Relaxed crystal structures

KMgPO4 (Pna21), relaxed in r2SCAN:
{"group": "Pna2_1", "cell": {"a": 8.482, "b": 9.125, "c": 5.366}, "sites": [["K", "4a", -0.0019, 0.2266, 0.02], ["Mg", "4a", 0.1944, 0.4192, 0.5049], ["P", "4a", 0.2094, 0.5793, 0.0062], ["O", "4a", 0.0297, 0.5727, 1.0252], ["O", "4a", 0.2423, 0.2256, 0.3858], ["O", "4a", 0.2702, 0.453, 0.8405], ["O", "4a", 0.2798, 0.5633, 0.2705]]}

KMgPO4 (P21), no spin, relaxed in r2SCAN:
{"group": "P2_1", "cell": {"a": 8.974, "b": 5.271, "c": 8.589, "beta": 90.09}, "sites": [["K", "2a", 0.1907, 0.02, 0.9863], ["K", "2a", 0.2964, -0.0198, 0.4994], ["Mg", "2a", 0.4073, 0.5086, 0.1819], ["Mg", "2a", 0.0621, 0.4581, 0.6603], ["P", "2a", 0.6009, 0.0051, 0.2049], ["P", "2a", 0.9288, 0.0021, 0.7096], ["O", "2a", 0.6468, 0.9705, 0.0337], ["O", "2a", 0.9864, 0.1037, 0.5495], ["O", "2a", 0.2346, 0.4196, 0.3053], ["O", "2a", 0.2749, 0.404, 0.6885], ["O", "2a", 0.4561, 0.8554, 0.2374], ["O", "2a", 0.0237, 0.7804, 0.7673], ["O", "2a", 0.5727, 0.2889, 0.2391], ["O", "2a", 0.95, 0.2351, 0.8155]]}

LiSrPO4 (P31c), relaxed in r2SCAN:
{"group": "P31c", "cell": {"a": 7.75, "c": 10.171}, "sites": [["Li", "6c", 0.0236, 0.2239, 0.265], ["Sr", "6c", 0.0088, 0.535, 0.487], ["P", "2a", 0, 0, 0.0099], ["P", "2b", "1/3", "2/3", 0.2049], ["P", "2b", "2/3", "1/3", 0.2672], ["O", "2a", 0, 0, 0.1628], ["O", "2b", "1/3", "2/3", 0.3557], ["O", "2b", "2/3", "1/3", 0.1162], ["O", "6c", 0.2175, 0.1032, 0.9578], ["O", "6c", 0.2044, 0.4531, 0.1513], ["O", "6c", 0.4547, 0.2007, 0.3215]]}

LiCaAsO4 (P31c), relaxed in r2SCAN:
{"group": "P31c", "cell": {"a": 7.666, "c": 10.426}, "sites": [["Li", "6c", 0.0538, 0.2431, 0.269], ["Ca", "6c", 0.0256, 0.5263, 0.4968], ["As", "2a", 0, 0, 0.0156], ["As", "2b", "1/3", "2/3", 0.1961], ["As", "2b", "2/3", "1/3", 0.2644], ["O", "2a", 0, 0, 0.1788], ["O", "2b", "1/3", "2/3", 0.3575], ["O", "2b", "2/3", "1/3", 0.1021], ["O", "6c", 0.2404, 0.1308, 0.9573], ["O", "6c", 0.2176, 0.4332, 0.1306], ["O", "6c", 0.4705, 0.1171, 0.3146]]}

LiSrAsO4 (P31c), relaxed in r2SCAN:
{"group": "P31c", "cell": {"a": 7.875, "c": 10.625}, "sites": [["Li", "6c", 0.0307, 0.226, 0.267], ["Sr", "6c", 0.0109, 0.5286, 0.4854], ["As", "2a", 0, 0, 0.0132], ["As", "2b", "1/3", "2/3", 0.2024], ["As", "2b", "2/3", "1/3", 0.2658], ["O", "2a", 0, 0, 0.1737], ["O", "2b", "1/3", "2/3", 0.3605], ["O", "2b", "2/3", "1/3", 0.1074], ["O", "6c", 0.2339, 0.1131, 0.9568], ["O", "6c", 0.1973, 0.4377, 0.1436], ["O", "6c", 0.441, 0.1909, 0.3267]]}

LiCaPO4 (P63), relaxed in r2SCAN:
{"group": "P6_3", "cell": {"a": 7.487, "c": 10}, "sites": [["Li", "6c", 0.0511, 0.2386, 0.267], ["Ca", "6c", 0.0186, 0.5297, 0.4924], ["P", "2a", 0, 0, 0.0116], ["P", "2b", "1/3", "2/3", 0.1949], ["P", "2b", "2/3", "1/3", 0.2621], ["O", "2a", 0, 0, 0.1662], ["O", "2b", "1/3", "2/3", 0.3485], ["O", "2b", "2/3", "1/3", 0.1073], ["O", "6c", 0.125, 0.2249, 0.4579], ["O", "6c", 0.2373, 0.4464, 0.1377], ["O", "6c", 0.4681, 0.1464, 0.3126]]}

LiCaPO4 (P31c), relaxed in PBEsol:
{"group": "P31c", "cell": {"a": 7.518, "c": 9.966}, "sites": [["Li", "6c", 0.0434, 0.2374, 0.267], ["Ca", "6c", 0.0191, 0.5353, 0.4942], ["P", "2a", 0, 0, 0.0114], ["P", "2b", "1/3", "2/3", 0.195], ["P", "2b", "2/3", "1/3", 0.2665], ["O", "2a", 0, 0, 0.1673], ["O", "2b", "1/3", "2/3", 0.3502], ["O", "2b", "2/3", "1/3", 0.11], ["O", "6c", 0.2251, 0.125, 0.9574], ["O", "6c", 0.2164, 0.446, 0.1368], ["O", "6c", 0.4697, 0.1453, 0.3179]]}

KMgPO4 (P63), relaxed in PBEsol:
{"group": "P6_3", "cell": {"a": 9.092, "c": 8.76}, "sites": [["K", "2a", 0, 0, 0.2487], ["K", "2b", "1/3", "2/3", 0.25], ["K", "2b", "2/3", "1/3", 0.2279], ["Mg", "6c", 0.6781, 0.665, 0.5421], ["P", "6c", 0.6612, 0.9878, 0.429], ["O", "6c", 0.7504, 0.9038, 0.5127], ["O", "6c", 0.4793, 0.9189, 0.4923], ["O", "6c", 0.7669, 0.1829, 0.4478], ["O", "6c", 0.707, 0.6483, 0.7579]]}

NaMgPO4 (P63), relaxed in PBEsol:
{"group": "P6_3", "cell": {"a": 8.787, "c": 8.254}, "sites": [["Na", "2a", 0, 0, 0.2403], ["Na", "2b", "1/3", "2/3", 0.3323], ["Na", "2b", "2/3", "1/3", 0.25], ["Mg", "6c", 0.6888, 0.6583, 0.5615], ["P", "6c", 0.6558, 0.9719, 0.4504], ["O", "6c", 0.7637, 0.9102, 0.5511], ["O", "6c", 0.4747, 0.9098, 0.5314], ["O", "6c", 0.7591, 0.1741, 0.4311], ["O", "6c", 0.7392, 0.6218, 0.7819]]}

LiSrPO4 (P63), relaxed in r2SCAN:
{"group": "P6_3", "cell": {"a": 8.716, "c": 8.193}, "sites": [["Sr", "2a", 0, 0, 0.2691], ["Sr", "2b", "1/3", "2/3", 0.2205], ["Sr", "2b", "2/3", "1/3", 0.235], ["Li", "6c", 0.6859, 0.6717, 0.5546], ["P", "6c", 0.6581, 0.9837, 0.4542], ["O", "6c", 0.7697, 0.9214, 0.549], ["O", "6c", 0.4691, 0.9043, 0.5222], ["O", "6c", 0.7518, 0.1882, 0.4586], ["O", "6c", 0.7279, 0.6461, 0.777]]}

KMgAsO4 (P63), relaxed in r2SCAN:
{"group": "P6_3", "cell": {"a": 9.351, "c": 8.897}, "sites": [["K", "2a", 0, 0, 0.245], ["K", "2b", "1/3", "2/3", 0.2325], ["K", "2b", "2/3", "1/3", 0.2197], ["Mg", "6c", 0.6827, 0.6663, 0.5405], ["As", "6c", 0.659, 0.9841, 0.4284], ["O", "6c", 0.7549, 0.9003, 0.524], ["O", "6c", 0.4667, 0.9156, 0.4952], ["O", "6c", 0.7731, 0.1919, 0.4368], ["O", "6c", 0.7229, 0.643, 0.7492]]}

KMgPO4 (P21), relaxed in r2SCAN:
{"group": "P2_1", "cell": {"a": 8.972, "b": 5.271, "c": 8.591, "beta": 90.1}, "sites": [["K", "2a", 0.1907, 0.02, 0.9863], ["K", "2a", 0.2966, -0.0192, 0.4991], ["Mg", "2a", 0.4073, 0.5086, 0.1819], ["Mg", "2a", 0.0621, 0.4581, 0.6603], ["P", "2a", 0.601, 0.0053, 0.2048], ["P", "2a", 0.9286, 0.0021, 0.7095], ["O", "2a", 0.6471, 0.9714, 0.0336], ["O", "2a", 0.9864, 0.1036, 0.5494], ["O", "2a", 0.2348, 0.4197, 0.3056], ["O", "2a", 0.2749, 0.4036, 0.6887], ["O", "2a", 0.4561, 0.8556, 0.2369], ["O", "2a", 0.0234, 0.7803, 0.7673], ["O", "2a", 0.5728, 0.289, 0.2393], ["O", "2a", 0.9498, 0.2351, 0.8153]]}

LiSrAsO4 (P63), relaxed in r2SCAN:
{"group": "P6_3", "cell": {"a": 7.847, "c": 10.682}, "sites": [["Li", "6c", 0.0392, 0.2277, 0.267], ["Sr", "6c", 0.0122, 0.5189, 0.4853], ["As", "2a", 0, 0, 0.0132], ["As", "2b", "1/3", "2/3", 0.2015], ["As", "2b", "2/3", "1/3", 0.2632], ["O", "2a", 0, 0, 0.1728], ["O", "2b", "1/3", "2/3", 0.3589], ["O", "2b", "2/3", "1/3", 0.1057], ["O", "6c", 0.1164, 0.2349, 0.4567], ["O", "6c", 0.2135, 0.4356, 0.1432], ["O", "6c", 0.441, 0.1829, 0.3226]]}

LiCaPO4 (P31c), relaxed in PBE0:
{"group": "P31c", "cell": {"a": 7.566, "c": 9.968}, "sites": [["Li", "6c", 0.04, 0.2364, 0.267], ["Ca", "6c", 0.0191, 0.539, 0.4947], ["P", "2a", 0, 0, 0.0111], ["P", "2b", "1/3", "2/3", 0.1971], ["P", "2b", "2/3", "1/3", 0.2677], ["O", "2a", 0, 0, 0.1661], ["O", "2b", "1/3", "2/3", 0.3511], ["O", "2b", "2/3", "1/3", 0.1124], ["O", "6c", 0.2218, 0.1232, 0.9574], ["O", "6c", 0.2169, 0.4488, 0.1399], ["O", "6c", 0.4723, 0.1476, 0.3188]]}
